Relaxed crystal structures

Nd6P4Te (Cmcm), relaxed in r2SCAN:
{"group": "Cmcm", "cell": {"a": 4.188, "b": 13.844, "c": 21.227}, "sites": [["Nd", "4a", 0, 0, 0], ["Nd", "4c", 0, 0.1633, 0.25], ["Nd", "8f", 0, 0.2741, 0.5794], ["Nd", "8f", 0, 0.4618, 0.1569], ["P", "8f", 0, 0.0923, 0.1252], ["P", "8f", 0, 0.3624, 0.042], ["Te", "4c", 0, 0.838, 0.25]]}

Zr3BeP2 (Pnma), relaxed in r2SCAN:
{"group": "Pnma", "cell": {"a": 10.381, "b": 3.625, "c": 10.271}, "sites": [["Zr", "4c", 0.0524, 0.25, 0.1245], ["Zr", "4c", 0.2063, 0.25, 0.7937], ["Zr", "4c", 0.3833, 0.25, 0.0635], ["Be", "4c", 0.1298, 0.25, 0.3756], ["P", "4c", 0.3042, 0.25, 0.4937], ["P", "4c", 0.4682, 0.25, 0.8156]]}

Ti3BeP2 (Pnma), relaxed in r2SCAN:
{"group": "Pnma", "cell": {"a": 9.748, "b": 3.448, "c": 9.428}, "sites": [["Ti", "4c", 0.0486, 0.25, 0.1215], ["Ti", "4c", 0.2123, 0.25, 0.7886], ["Ti", "4c", 0.3802, 0.25, 0.0642], ["Be", "4c", 0.1287, 0.25, 0.3741], ["P", "4c", 0.3074, 0.25, 0.4975], ["P", "4c", 0.4759, 0.25, 0.8137]]}

Pr7P5Te (Cmcm), relaxed in r2SCAN:
{"group": "Cmcm", "cell": {"a": 4.226, "b": 13.992, "c": 25.03}, "sites": [["Pr", "4c", 0, 0.4716, 0.25], ["Pr", "8f", 0, 0.089, 0.6027], ["Pr", "8f", 0, 0.1747, 0.1703], ["Pr", "8f", 0, 0.3633, 0.5344], ["P", "4a", 0, 0, 0], ["P", "8f", 0, 0.2731, 0.0726], ["P", "8f", 0, 0.4559, 0.6431], ["Te", "4c", 0, 0.7973, 0.25]]}
